Relaxed point defects in PtAsP (P213)

Each is one defect in a periodic cell, named by the atoms that it adds and removes. Nearby atoms may have rearranged, and its site needn't be the most stable one. Unless it was free, the lattice is the bulk crystal's, which may come from another functional.

One interstitial As atom (As17P16Pt16, charge +1), loosely relaxed in r2SCAN:
49
Lattice="5.8663 -5.8663 -5.8663 5.8663 5.8663 -5.8663 5.8663 -5.8663 5.8663" pbc="T T T"
Pt 10.178 -1.476 -10.156
P 9.59 0.785 -9.571
P 12.526 -3.744 -7.973
As 9.553 -2.2 -7.919
Pt 10.316 1.398 -7.38
Pt 7.377 4.3 -7.272
Pt 13.154 -1.541 -7.222
As 8.031 -5.063 -6.651
P 10.928 -0.813 -6.702
As 7.997 0.784 -6.658
As 10.944 -3.741 -5.075
P 13.91 -2.2 -5.065
P 7.96 -2.129 -5.073
Pt 10.185 -1.408 -4.577
Pt 10.218 -7.267 -4.439
Pt 7.353 1.545 -4.355
Pt 13.257 -4.355 -4.338
Pt 7.406 -4.316 -4.323
P 9.549 0.869 -3.855
As 12.538 -6.663 -3.725
P 9.62 -5.079 -3.73
As 6.636 -0.774 -3.728
P 3.732 0.794 -3.715
As 6.711 -6.651 -3.599
As 9.273 -2.47 -2.37
P 12.539 -9.563 -2.138
As 9.591 -7.935 -2.124
P 12.546 -3.751 -2.121
P 6.637 -3.742 -2.11
As 3.772 -2.16 -2.127
As 10.831 -0.81 -1.966
Pt 10.326 -4.496 -1.48
Pt 4.463 1.391 -1.494
Pt 13.116 -7.39 -1.39
Pt 7.234 -1.519 -1.395
P 10.939 -6.66 -0.767
As 7.997 -5.084 -0.771
P 5.059 -0.797 -0.78
As 8.012 0.786 -0.799
P 11.465 -0.459 0.042
As 10.934 -9.596 0.79
As 5.088 -3.688 0.772
As 10.905 -3.731 0.822
P 8.018 -2.132 0.814
P 2.135 -2.127 0.87
Pt 10.199 -7.287 1.422
Pt 7.394 -4.321 1.524
As 6.713 -6.645 2.041
Pt 4.414 -4.326 4.239

One interstitial As atom (As17P16Pt16, charge +3), relaxed in r2SCAN:
49
Lattice="5.8663 -5.8663 -5.8663 5.8663 5.8663 -5.8663 5.8663 -5.8663 5.8663" pbc="T T T"
P 12.616 -3.671 -7.996
As 9.676 -2.152 -8.037
Pt 13.176 -1.505 -7.302
As 8.088 0.845 -6.83
P 10.983 -0.784 -6.69
P 8.232 -2.354 -5.206
As 10.973 -3.76 -5.096
P 13.843 -2.146 -5.079
As 6.723 -0.728 -5.136
Pt 10.257 -1.425 -4.491
Pt 10.203 -7.302 -4.419
Pt 7.407 -4.366 -4.382
Pt 13.281 -4.35 -4.374
Pt 7.416 1.587 -4.418
As 12.549 -6.674 -3.786
P 9.612 -5.08 -3.751
P 15.497 -5.069 -3.769
P 9.614 0.773 -3.766
As 6.671 -6.642 -3.747
As 6.079 -0.235 -2.876
As 9.574 -8.086 -2.18
P 6.709 -3.72 -2.169
P 12.522 -3.709 -2.177
As 9.594 -2.126 -2.163
As 3.726 -2.17 -2.135
Pt 13.22 -7.457 -1.554
Pt 4.513 -4.449 -1.56
Pt 10.324 -4.427 -1.554
Pt 4.463 1.405 -1.55
Pt 13.154 -1.534 -1.443
Pt 7.317 -1.574 -1.34
P 10.839 -6.633 -0.913
As 8.01 -5.058 -0.828
P 10.944 -0.805 -0.832
As 2.147 0.766 -0.845
As 8.055 0.783 -0.785
P 5.029 -0.886 -0.702
As 10.951 -9.608 0.762
As 5.084 -3.747 0.783
As 10.927 -3.678 0.755
P 8.04 -2.174 0.828
P 2.139 -2.11 0.781
Pt 10.142 -7.298 1.365
Pt 10.24 -1.403 1.401
Pt 7.383 -4.354 1.491
As 6.672 -6.66 2.12
P 9.555 -5.049 2.062
P 6.688 -3.773 3.676
Pt 4.483 -4.478 4.323

One interstitial As atom (As17P16Pt16, charge +5), relaxed in r2SCAN:
49
Lattice="5.8663 -5.8663 -5.8663 5.8663 5.8663 -5.8663 5.8663 -5.8663 5.8663" pbc="T T T"
Pt 10.168 -1.431 -10.139
P 9.559 0.787 -9.492
P 12.561 -3.731 -7.957
As 9.582 -2.154 -7.88
Pt 7.334 4.344 -7.303
Pt 7.285 -1.491 -7.231
Pt 13.182 -1.533 -7.189
As 13.894 -5.079 -6.652
P 10.951 -0.779 -6.649
As 8.008 0.807 -6.628
P 13.923 -2.199 -5.062
As 5.069 2.176 -5.052
As 4.997 -3.662 -4.979
As 10.953 -3.721 -5.044
P 7.972 -2.13 -5.02
Pt 10.231 -7.258 -4.431
Pt 10.196 -1.397 -4.448
Pt 7.375 -4.359 -4.332
Pt 13.27 -4.343 -4.312
Pt 7.373 1.557 -4.333
P 9.563 0.886 -3.829
As 12.526 -6.633 -3.679
P 9.616 -5.072 -3.732
As 6.657 -0.753 -3.695
P 3.776 0.844 -3.71
As 6.758 -6.722 -3.579
P 10.967 -0.752 -2.176
P 12.571 -9.509 -2.13
As 9.626 -7.964 -2.095
P 6.655 -3.741 -2.091
P 12.55 -3.748 -2.103
As 9.412 -2.324 -2.143
As 3.776 -2.127 -2.104
Pt 10.332 -4.467 -1.495
Pt 4.462 -4.444 -1.475
Pt 4.505 1.427 -1.474
Pt 7.255 -1.506 -1.392
P 10.959 -6.63 -0.755
As 8.023 -5.065 -0.764
P 5.078 -0.774 -0.764
As 2.196 0.846 -0.849
As 11.556 -0.193 0.076
As 5.118 -3.669 0.803
P 2.185 -2.149 0.837
P 8.004 -2.093 0.866
Pt 10.217 -7.229 1.447
Pt 7.435 -4.275 1.533
As 6.806 -6.578 2.008
Pt 4.469 -4.415 4.28

One interstitial As atom (As17P16Pt16, charge -1), loosely relaxed in r2SCAN:
49
Lattice="5.8663 -5.8663 -5.8663 5.8663 5.8663 -5.8663 5.8663 -5.8663 5.8663" pbc="T T T"
Pt 10.168 -1.531 -10.165
P 9.612 0.761 -9.601
P 12.518 -3.724 -7.976
As 9.54 -2.192 -7.914
Pt 10.333 1.383 -7.393
Pt 13.141 -1.518 -7.217
Pt 7.45 4.218 -7.206
As 13.877 -5.053 -6.675
P 10.923 -0.818 -6.694
As 7.994 0.784 -6.673
As 8.035 -5.072 -6.645
As 10.956 -3.745 -5.072
P 13.91 -2.186 -5.055
P 7.95 -2.124 -5.082
Pt 10.179 -1.43 -4.585
Pt 10.224 -7.248 -4.443
Pt 13.274 -4.358 -4.351
Pt 7.341 1.541 -4.354
Pt 7.42 -4.309 -4.324
P 9.519 0.849 -3.849
As 12.543 -6.66 -3.733
P 9.625 -5.067 -3.73
As 6.626 -0.776 -3.737
As 12.536 -0.808 -3.737
P 3.701 0.762 -3.699
As 6.701 -6.629 -3.598
As 9.333 -2.379 -2.34
As 3.8 -2.188 -2.162
P 12.522 -9.562 -2.12
As 9.559 -7.876 -2.138
P 6.641 -3.723 -2.122
P 12.556 -3.736 -2.138
As 10.806 -0.641 -1.948
Pt 10.333 -4.468 -1.486
Pt 4.459 1.402 -1.496
Pt 13.098 -7.384 -1.392
Pt 7.238 -1.503 -1.403
P 10.92 -6.637 -0.784
As 7.989 -5.062 -0.765
P 5.061 -0.805 -0.802
P 11.594 -0.668 0.034
As 10.944 -9.617 0.746
As 10.89 -3.763 0.836
As 5.071 -3.704 0.776
P 8.004 -2.156 0.811
P 2.164 -2.145 0.906
Pt 10.211 -7.304 1.403
Pt 7.363 -4.341 1.538
Pt 4.349 -4.249 4.226

One interstitial As atom (As17P16Pt16, charge +2, atomic moments summing to 0.7 μB), loosely relaxed in r2SCAN:
49
Lattice="5.8663 -5.8663 -5.8663 5.8663 5.8663 -5.8663 5.8663 -5.8663 5.8663" pbc="T T T"
P 9.581 0.797 -9.56
P 12.53 -3.748 -7.977
As 9.564 -2.189 -7.939
Pt 10.312 1.395 -7.368
Pt 7.262 -1.524 -7.256
Pt 7.37 4.311 -7.278
Pt 13.157 -1.55 -7.229
As 8.04 -5.062 -6.652
P 10.931 -0.815 -6.697
As 7.998 0.783 -6.652
As 10.942 -3.748 -5.077
P 13.909 -2.207 -5.073
P 7.959 -2.13 -5.065
As 5.063 -3.697 -5.039
Pt 10.184 -1.419 -4.555
Pt 10.217 -7.278 -4.438
Pt 7.356 1.544 -4.352
Pt 16.032 -7.312 -4.329
Pt 13.253 -4.357 -4.338
Pt 7.407 -4.321 -4.323
P 9.547 0.855 -3.834
As 12.53 -6.659 -3.717
P 9.618 -5.093 -3.737
As 6.635 -0.768 -3.722
P 3.741 0.811 -3.72
As 6.709 -6.664 -3.627
As 9.249 -2.494 -2.36
P 12.552 -9.564 -2.129
As 9.597 -7.966 -2.119
P 6.635 -3.753 -2.107
P 12.544 -3.757 -2.122
As 3.771 -2.156 -2.119
As 10.84 -0.859 -2.038
Pt 10.324 -4.506 -1.492
Pt 4.466 1.396 -1.502
Pt 7.227 -1.52 -1.398
P 10.944 -6.664 -0.768
As 7.999 -5.093 -0.771
P 5.055 -0.793 -0.777
As 8.007 0.78 -0.792
P 11.428 -0.337 0.025
As 5.088 -3.699 0.789
As 10.909 -3.715 0.805
P 8.001 -2.125 0.819
P 2.143 -2.138 0.852
Pt 10.196 -7.27 1.43
Pt 7.399 -4.314 1.525
As 6.75 -6.633 2.041
Pt 4.433 -4.364 4.297

One interstitial As atom (As17P16Pt16, charge +4, atomic moments summing to 0.7 μB), loosely relaxed in r2SCAN:
49
Lattice="5.8663 -5.8663 -5.8663 5.8663 5.8663 -5.8663 5.8663 -5.8663 5.8663" pbc="T T T"
Pt 10.163 -1.436 -10.146
P 9.574 0.803 -9.513
P 12.555 -3.731 -7.955
As 9.586 -2.159 -7.885
Pt 7.352 4.335 -7.303
Pt 7.288 -1.491 -7.228
Pt 13.183 -1.533 -7.192
As 8.067 -5.034 -6.682
As 13.896 -5.075 -6.648
P 10.952 -0.786 -6.647
As 8.014 0.809 -6.63
P 13.924 -2.203 -5.061
As 5.027 -3.655 -4.997
As 10.953 -3.726 -5.046
P 7.973 -2.122 -5.021
As 5.065 2.177 -5.045
Pt 10.192 -1.405 -4.457
Pt 10.228 -7.26 -4.423
Pt 7.4 -4.333 -4.322
Pt 13.266 -4.344 -4.317
Pt 7.37 1.558 -4.332
P 9.559 0.885 -3.822
As 12.53 -6.634 -3.684
P 9.62 -5.07 -3.724
As 6.655 -0.75 -3.692
P 3.772 0.842 -3.703
As 6.741 -6.698 -3.583
As 9.409 -2.329 -2.169
P 10.955 -0.742 -2.194
P 12.578 -9.518 -2.12
As 9.623 -7.957 -2.096
P 6.661 -3.738 -2.095
P 12.557 -3.744 -2.109
As 3.783 -2.131 -2.101
Pt 10.339 -4.467 -1.491
Pt 4.465 -4.446 -1.477
Pt 4.498 1.421 -1.476
Pt 7.259 -1.505 -1.388
P 10.959 -6.63 -0.753
As 8.025 -5.064 -0.761
P 5.08 -0.777 -0.761
As 11.506 -0.235 0.043
As 5.112 -3.673 0.804
P 2.17 -2.138 0.85
P 8.006 -2.094 0.861
Pt 10.212 -7.233 1.45
Pt 7.427 -4.276 1.536
As 6.812 -6.583 2.038
Pt 4.463 -4.392 4.288

One interstitial P atom (As16P17Pt16, charge +1), loosely relaxed in r2SCAN:
49
Lattice="5.8663 -5.8663 -5.8663 5.8663 5.8663 -5.8663 5.8663 -5.8663 5.8663" pbc="T T T"
Pt 10.166 -1.485 -10.16
P 9.589 0.783 -9.576
P 12.529 -3.746 -7.977
As 9.555 -2.198 -7.913
Pt 10.316 1.401 -7.385
Pt 7.346 4.304 -7.297
Pt 13.154 -1.546 -7.226
P 10.925 -0.813 -6.688
As 7.996 0.785 -6.662
As 8.028 -5.068 -6.648
As 10.941 -3.747 -5.076
P 13.898 -2.195 -5.059
P 7.958 -2.135 -5.071
P 7.99 3.74 -5.002
Pt 10.17 -1.428 -4.554
Pt 10.215 -7.272 -4.444
Pt 7.352 1.539 -4.356
Pt 13.256 -4.36 -4.343
Pt 7.409 -4.318 -4.318
P 9.547 0.846 -3.855
As 12.532 -6.666 -3.728
P 9.615 -5.076 -3.728
As 6.637 -0.78 -3.73
P 3.726 0.786 -3.717
As 6.705 -6.649 -3.594
As 9.397 -2.344 -2.305
P 12.545 -9.568 -2.141
As 9.587 -7.95 -2.132
P 12.544 -3.755 -2.13
P 6.649 -3.74 -2.113
As 3.763 -2.16 -2.134
P 10.893 -0.745 -1.902
Pt 10.324 -4.481 -1.492
Pt 4.462 1.386 -1.497
Pt 13.113 -7.39 -1.392
Pt 7.254 -1.523 -1.407
P 10.927 -6.659 -0.776
As 7.999 -5.083 -0.775
P 5.066 -0.804 -0.788
As 8.016 0.782 -0.804
P 11.434 -0.486 0.022
As 10.939 -9.606 0.783
As 5.081 -3.698 0.771
As 10.903 -3.74 0.823
P 8.008 -2.142 0.816
Pt 10.195 -7.29 1.42
Pt 7.387 -4.332 1.523
As 6.676 -6.654 2.059
Pt 4.425 -4.359 4.221

One interstitial P atom (As16P17Pt16, charge +3), loosely relaxed in r2SCAN:
49
Lattice="5.8663 -5.8663 -5.8663 5.8663 5.8663 -5.8663 5.8663 -5.8663 5.8663" pbc="T T T"
P 12.606 -3.687 -7.998
As 9.672 -2.156 -8.031
Pt 13.182 -1.514 -7.302
As 8.088 0.843 -6.83
P 10.982 -0.791 -6.687
P 6.716 -0.67 -5.22
As 10.965 -3.753 -5.096
P 8.147 -2.266 -5.146
P 13.853 -2.148 -5.079
Pt 16.106 -7.268 -4.459
Pt 10.242 -1.421 -4.485
Pt 10.204 -7.304 -4.421
Pt 7.398 -4.349 -4.375
Pt 13.278 -4.35 -4.372
Pt 7.401 1.548 -4.427
As 12.543 -6.672 -3.78
P 9.61 -5.076 -3.752
P 15.497 -5.068 -3.768
P 9.613 0.774 -3.762
As 6.677 -6.644 -3.748
As 6.123 -0.303 -2.972
As 9.587 -8.078 -2.171
P 6.709 -3.728 -2.158
P 12.522 -3.708 -2.177
As 9.597 -2.131 -2.158
As 3.731 -2.166 -2.129
Pt 4.515 -4.453 -1.556
Pt 4.468 1.399 -1.552
Pt 13.21 -7.447 -1.527
Pt 10.328 -4.428 -1.549
Pt 13.154 -1.536 -1.437
Pt 7.321 -1.574 -1.349
P 10.872 -6.622 -0.879
As 8.015 -5.067 -0.821
P 10.944 -0.804 -0.828
As 2.151 0.771 -0.834
As 8.051 0.779 -0.788
P 5.038 -0.868 -0.715
As 10.95 -9.606 0.763
As 5.084 -3.746 0.785
As 10.92 -3.68 0.759
P 8.037 -2.171 0.831
P 2.14 -2.125 0.784
Pt 10.162 -7.298 1.364
Pt 7.383 -4.358 1.495
As 6.671 -6.664 2.119
P 9.561 -5.054 2.072
P 6.69 -3.772 3.686
Pt 4.482 -4.477 4.327

One interstitial P atom (As16P17Pt16, charge -1), loosely relaxed in r2SCAN:
49
Lattice="5.8663 -5.8663 -5.8663 5.8663 5.8663 -5.8663 5.8663 -5.8663 5.8663" pbc="T T T"
P 9.612 0.765 -9.61
P 12.514 -3.722 -7.984
As 9.548 -2.187 -7.922
Pt 10.34 1.383 -7.396
Pt 13.142 -1.515 -7.229
Pt 7.47 4.172 -7.202
As 13.86 -5.053 -6.676
P 10.927 -0.818 -6.682
As 7.998 0.772 -6.678
As 8.026 -5.095 -6.635
As 10.948 -3.744 -5.077
P 7.949 -2.134 -5.086
P 13.879 -2.164 -5.043
Pt 10.171 -1.445 -4.563
Pt 10.226 -7.25 -4.435
Pt 13.27 -4.355 -4.351
Pt 7.347 1.527 -4.354
Pt 16.037 -7.386 -4.315
Pt 7.408 -4.313 -4.325
P 9.524 0.833 -3.855
As 12.545 -6.663 -3.737
P 9.616 -5.057 -3.729
As 6.629 -0.787 -3.744
As 6.693 -6.631 -3.618
As 12.481 -0.811 -3.648
As 9.426 -2.262 -2.286
As 3.816 -2.192 -2.17
P 12.521 -9.576 -2.116
As 9.558 -7.879 -2.135
P 6.657 -3.729 -2.119
P 12.561 -3.749 -2.139
P 10.801 -0.549 -1.9
Pt 10.333 -4.445 -1.492
Pt 4.451 1.4 -1.501
Pt 13.102 -7.39 -1.401
Pt 7.248 -1.511 -1.413
P 10.917 -6.63 -0.793
As 7.992 -5.064 -0.763
P 5.067 -0.81 -0.806
P 11.595 -0.742 -0.056
As 10.931 -9.614 0.739
As 10.894 -3.759 0.836
As 5.074 -3.707 0.778
P 8.004 -2.162 0.808
P 2.178 -2.159 0.908
Pt 10.203 -7.302 1.399
Pt 7.36 -4.35 1.546
P 9.565 -5.103 2.164
Pt 4.329 -4.277 4.217

One interstitial P atom (As16P17Pt16, charge +2, atomic moments summing to 0.7 μB), loosely relaxed in r2SCAN:
49
Lattice="5.8663 -5.8663 -5.8663 5.8663 5.8663 -5.8663 5.8663 -5.8663 5.8663" pbc="T T T"
P 9.581 0.794 -9.563
P 12.528 -3.75 -7.978
As 9.565 -2.19 -7.935
Pt 10.311 1.397 -7.37
Pt 7.261 -1.524 -7.255
Pt 7.343 4.308 -7.295
Pt 13.154 -1.554 -7.232
P 10.929 -0.815 -6.687
As 7.996 0.782 -6.653
As 8.032 -5.071 -6.645
As 10.938 -3.753 -5.074
P 13.903 -2.207 -5.069
P 7.961 -2.136 -5.06
As 5.072 -3.708 -5.043
P 8 3.729 -5.016
Pt 10.176 -1.432 -4.532
Pt 10.215 -7.284 -4.438
Pt 7.354 1.539 -4.351
Pt 16.022 -7.32 -4.334
Pt 13.253 -4.36 -4.34
Pt 7.411 -4.324 -4.319
P 9.542 0.839 -3.834
As 12.526 -6.662 -3.717
P 9.612 -5.089 -3.731
As 6.637 -0.775 -3.722
P 3.736 0.802 -3.719
As 6.698 -6.661 -3.632
As 9.374 -2.372 -2.285
P 12.557 -9.567 -2.129
As 9.594 -7.978 -2.122
P 6.647 -3.751 -2.11
P 12.542 -3.761 -2.129
As 3.762 -2.158 -2.122
P 10.914 -0.788 -2.029
Pt 10.324 -4.493 -1.498
Pt 4.462 1.39 -1.502
Pt 7.245 -1.527 -1.404
P 10.935 -6.666 -0.773
As 8.001 -5.091 -0.776
P 5.059 -0.801 -0.782
As 8.007 0.775 -0.796
P 11.369 -0.368 -0.027
As 5.083 -3.707 0.789
As 10.907 -3.722 0.81
P 7.993 -2.134 0.822
Pt 10.193 -7.277 1.429
Pt 7.394 -4.321 1.525
As 6.716 -6.635 2.051
Pt 4.44 -4.395 4.284

One As vacancy (As35P36Pt36, charge +3), relaxed in r2SCAN:
107
Lattice="0 -5.8663 -11.7326 -11.7326 0 5.8663 -5.8663 11.7326 0" pbc="T T T"
Pt -7.392 4.446 -10.333
Pt -4.349 1.521 -10.219
P -2.119 -5.066 -9.605
As -5.067 -0.798 -9.61
As -5.077 5.067 -9.605
P -5.044 -3.744 -8.004
As -8.015 -2.155 -8
As -2.125 -2.151 -8.023
P -10.926 2.127 -7.995
P -5.059 2.131 -8.009
As -8.002 3.725 -8.007
Pt -7.277 -4.468 -7.399
Pt -7.277 1.403 -7.38
Pt -7.267 7.275 -7.385
Pt -10.327 -1.516 -7.264
Pt -4.437 -1.524 -7.286
Pt -10.323 4.338 -7.285
Pt -4.461 4.343 -7.283
As -9.604 -5.072 -6.655
P -12.543 -0.801 -6.671
P -6.635 -0.811 -6.743
As -9.61 0.795 -6.652
As -3.736 0.804 -6.668
P -12.543 5.058 -6.688
P -6.671 5.059 -6.679
As -9.594 6.655 -6.67
As -12.526 -3.732 -5.074
As -6.659 -3.719 -5.099
P -3.716 -2.128 -5.073
As -12.536 2.143 -5.078
As -6.67 2.139 -5.067
P -15.474 3.741 -5.074
P -9.608 3.743 -5.065
P -3.745 3.74 -5.059
As -6.657 7.993 -5.074
P -9.595 -2.117 -5.013
Pt -7.366 -1.381 -4.568
Pt -13.256 -1.412 -4.463
Pt -1.508 -1.408 -4.468
Pt -7.396 4.449 -4.462
Pt -13.256 4.464 -4.468
Pt -4.35 1.522 -4.354
Pt -10.204 7.397 -4.359
Pt -10.207 -4.343 -4.338
Pt -10.224 1.529 -4.341
As -5.079 -0.785 -3.788
P -8.015 0.79 -3.754
As -10.959 -0.788 -3.716
P -13.866 0.816 -3.747
P -2.131 0.809 -3.74
As -10.943 5.08 -3.748
As -5.08 5.064 -3.731
P -13.853 6.703 -3.734
P -7.996 6.668 -3.746
As -13.89 3.738 -2.158
P -10.944 7.974 -2.156
P -10.876 -3.729 -2.121
P -5.072 2.127 -2.148
P -10.927 2.153 -2.137
As -8.008 3.704 -2.136
P -5.064 7.992 -2.133
As -8.024 9.596 -2.14
Pt -7.295 1.344 -1.524
Pt -13.144 1.434 -1.528
Pt -1.416 1.406 -1.524
Pt -13.114 7.183 -1.505
Pt -7.292 7.275 -1.531
Pt -10.425 -1.501 -1.377
Pt -4.53 -1.522 -1.431
Pt -4.471 4.341 -1.417
Pt -10.332 4.36 -1.417
P -12.597 -0.763 -0.815
As -9.65 0.795 -0.777
As -3.742 0.81 -0.8
P -12.548 5.011 -0.776
P -6.683 5.058 -0.818
As -15.454 6.643 -0.784
As -9.604 6.672 -0.797
As -3.74 6.658 -0.798
P -6.679 10.923 -0.816
P -6.572 -0.696 -0.704
As -12.532 2.143 0.801
As -6.663 2.13 0.806
P -9.605 3.748 0.81
P -3.736 3.735 0.799
As -12.521 7.955 0.783
As -6.666 7.997 0.787
P -15.49 9.588 0.787
P -9.607 9.592 0.791
Pt -13.255 10.311 1.344
Pt -13.265 4.459 1.425
Pt -7.388 4.455 1.403
Pt -10.216 1.526 1.527
Pt -4.34 1.519 1.52
Pt -16.073 7.379 1.529
Pt -10.212 7.379 1.523
As -10.93 -0.794 2.139
P -8.006 0.793 2.126
As -10.939 5.069 2.142
P -13.867 6.668 2.149
P -7.992 6.672 2.129
As -10.92 10.931 2.124
P -10.927 2.135 3.748
As -13.873 3.725 3.741
As -13.874 9.593 3.711
Pt -13.147 7.279 4.342
Pt -16.191 10.212 4.443

As in place of one Pt atom (As37P36Pt35, charge +4, atomic moments summing to 0.6 μB), relaxed in r2SCAN:
108
Lattice="0 -5.8663 -11.7326 -11.7326 0 5.8663 -5.8663 11.7326 0" pbc="T T T"
As -0.923 -3.704 -10.977
Pt -7.4 4.441 -10.337
Pt -4.352 1.516 -10.208
P -2.137 -5.084 -9.603
As -5.071 -0.799 -9.598
As -5.099 4.952 -9.573
P -5.048 -3.732 -8.007
As -7.994 -2.127 -8.01
As -2.142 -2.13 -7.995
P -10.932 2.129 -8.01
P -5.058 2.115 -7.989
As -8.006 3.717 -8.006
Pt -7.264 -4.447 -7.402
Pt -7.278 1.411 -7.391
Pt -7.288 7.272 -7.39
Pt -10.326 -1.517 -7.293
Pt -4.456 -1.519 -7.28
Pt -10.319 4.339 -7.287
Pt -4.448 4.333 -7.268
As -9.57 -5.096 -6.79
P -12.548 -0.794 -6.689
P -6.666 -0.796 -6.678
As -9.601 0.811 -6.676
As -3.728 0.793 -6.658
P -6.678 5.049 -6.675
P -12.532 5.054 -6.689
As -9.606 6.657 -6.664
As -6.656 -3.711 -5.089
P -3.737 -2.133 -5.062
P -9.576 -1.991 -5.103
As -12.532 2.128 -5.081
As -6.667 2.14 -5.074
P -15.471 3.729 -5.076
P -9.604 3.734 -5.07
As -6.675 7.998 -5.061
P -3.737 3.73 -5.05
Pt -13.261 -1.398 -4.454
Pt -1.523 -1.42 -4.459
Pt -13.255 4.441 -4.463
Pt -7.393 4.449 -4.457
Pt -7.374 -1.403 -4.45
Pt -10.208 1.523 -4.354
As -10.198 -4.323 -4.328
Pt -4.343 1.521 -4.347
Pt -10.211 7.38 -4.348
As -10.946 -0.79 -3.721
As -5.056 -0.792 -3.737
P -13.863 0.812 -3.733
P -7.983 0.811 -3.74
P -2.122 0.797 -3.745
As -10.922 5.059 -3.734
As -5.071 5.069 -3.734
P -13.724 6.631 -3.71
P -8.002 6.66 -3.741
As -7.989 -2.133 -2.127
P -10.924 2.128 -2.136
P -5.061 2.134 -2.138
As -13.859 3.716 -2.126
As -8.001 3.725 -2.133
P -10.911 7.996 -2.124
P -5.061 7.987 -2.135
As -8.007 9.585 -2.143
P -10.962 -3.717 -1.996
Pt -13.142 1.406 -1.522
Pt -7.276 1.413 -1.523
Pt -1.425 1.406 -1.538
Pt -13.13 7.28 -1.516
Pt -7.28 7.274 -1.532
Pt -10.315 -1.517 -1.405
Pt -4.454 -1.523 -1.418
Pt -10.319 4.34 -1.416
Pt -4.457 4.347 -1.419
P -12.541 -0.801 -0.807
P -6.664 -0.799 -0.808
As -9.594 0.803 -0.803
As -3.746 0.793 -0.811
P -12.528 5.057 -0.805
P -6.671 5.062 -0.819
As -15.447 6.639 -0.786
As -9.597 6.653 -0.797
As -3.737 6.661 -0.797
P -6.684 10.92 -0.825
As -12.532 2.135 0.791
As -6.657 2.142 0.787
P -9.602 3.731 0.8
P -3.75 3.747 0.798
As -12.535 8.002 0.796
As -6.677 7.992 0.788
P -15.464 9.605 0.811
P -9.614 9.593 0.803
Pt -13.254 4.451 1.407
Pt -7.384 4.454 1.403
Pt -13.252 10.322 1.404
Pt -10.21 1.517 1.512
Pt -4.343 1.523 1.516
Pt -16.077 7.386 1.523
Pt -10.215 7.382 1.516
As -10.939 -0.802 2.12
P -7.978 0.803 2.111
As -10.935 5.07 2.118
P -13.861 6.666 2.127
P -7.994 6.663 2.123
As -10.934 10.933 2.125
P -10.941 2.14 3.719
As -13.876 3.73 3.723
As -13.866 9.592 3.722
Pt -13.15 7.283 4.338
Pt -16.194 10.205 4.439

As in place of one Pt atom (As37P36Pt35, charge +3, atomic moments summing to 1.3 μB), relaxed in r2SCAN:
108
Lattice="0 -5.8663 -11.7326 -11.7326 0 5.8663 -5.8663 11.7326 0" pbc="T T T"
As -0.921 -3.704 -10.974
Pt -7.398 4.441 -10.335
Pt -4.352 1.518 -10.206
P -2.138 -5.081 -9.598
As -5.076 -0.799 -9.595
As -5.102 4.953 -9.57
P -5.047 -3.732 -8.007
As -7.993 -2.127 -8.009
As -2.142 -2.131 -7.994
P -10.93 2.13 -8.01
P -5.057 2.115 -7.988
As -8.004 3.718 -8.005
Pt -7.262 -4.446 -7.401
Pt -7.279 1.411 -7.39
Pt -7.29 7.272 -7.388
Pt -10.325 -1.518 -7.29
Pt -4.455 -1.518 -7.277
Pt -10.318 4.34 -7.285
Pt -4.446 4.335 -7.266
As -9.568 -5.097 -6.785
P -12.55 -0.793 -6.685
P -6.667 -0.795 -6.674
As -9.601 0.81 -6.672
As -3.728 0.793 -6.655
P -6.678 5.049 -6.67
P -12.531 5.055 -6.686
As -9.606 6.657 -6.659
As -6.654 -3.713 -5.09
P -3.735 -2.129 -5.062
P -9.574 -1.994 -5.1
As -12.527 2.127 -5.079
As -6.661 2.136 -5.076
P -15.467 3.733 -5.075
P -9.598 3.735 -5.07
As -6.674 7.996 -5.06
P -3.734 3.732 -5.049
Pt -13.262 -1.399 -4.451
Pt -1.523 -1.419 -4.457
Pt -13.252 4.442 -4.461
Pt -7.392 4.447 -4.454
Pt -7.373 -1.403 -4.447
Pt -10.207 1.522 -4.352
As -10.197 -4.322 -4.328
Pt -4.343 1.52 -4.345
Pt -10.21 7.38 -4.346
As -10.95 -0.792 -3.717
As -5.061 -0.793 -3.733
P -13.868 0.815 -3.731
P -7.985 0.814 -3.735
P -2.128 0.801 -3.743
As -10.925 5.056 -3.732
As -5.076 5.068 -3.731
P -13.726 6.632 -3.71
P -8.003 6.661 -3.735
As -7.989 -2.132 -2.125
P -10.922 2.128 -2.135
P -5.06 2.135 -2.137
As -13.857 3.717 -2.126
As -8 3.726 -2.133
P -10.911 7.995 -2.125
P -5.061 7.988 -2.134
As -8.007 9.585 -2.144
P -10.962 -3.715 -1.995
Pt -13.142 1.407 -1.521
Pt -7.275 1.413 -1.522
Pt -1.425 1.406 -1.535
Pt -13.131 7.282 -1.515
Pt -7.281 7.275 -1.53
Pt -10.314 -1.516 -1.401
Pt -4.453 -1.523 -1.415
Pt -10.317 4.341 -1.413
Pt -4.456 4.348 -1.416
P -12.542 -0.801 -0.803
P -6.664 -0.798 -0.804
As -9.594 0.803 -0.8
As -3.745 0.794 -0.806
P -12.526 5.058 -0.802
P -6.672 5.061 -0.814
As -15.447 6.642 -0.785
As -9.597 6.654 -0.794
As -3.737 6.662 -0.794
P -6.684 10.919 -0.822
As -12.529 2.133 0.793
As -6.655 2.142 0.785
P -9.596 3.735 0.801
P -3.747 3.752 0.799
As -12.53 8 0.798
As -6.674 7.989 0.788
P -15.46 9.607 0.813
P -9.609 9.594 0.803
Pt -13.253 4.451 1.409
Pt -7.383 4.454 1.406
Pt -13.25 10.321 1.407
Pt -10.209 1.517 1.514
Pt -4.344 1.524 1.516
Pt -16.078 7.386 1.524
Pt -10.214 7.382 1.516
As -10.942 -0.803 2.122
P -7.98 0.806 2.114
As -10.937 5.068 2.122
P -13.863 6.669 2.13
P -7.998 6.667 2.129
As -10.935 10.931 2.129
P -10.938 2.138 3.721
As -13.877 3.73 3.725
As -13.865 9.593 3.723
Pt -13.15 7.285 4.341
Pt -16.192 10.205 4.44
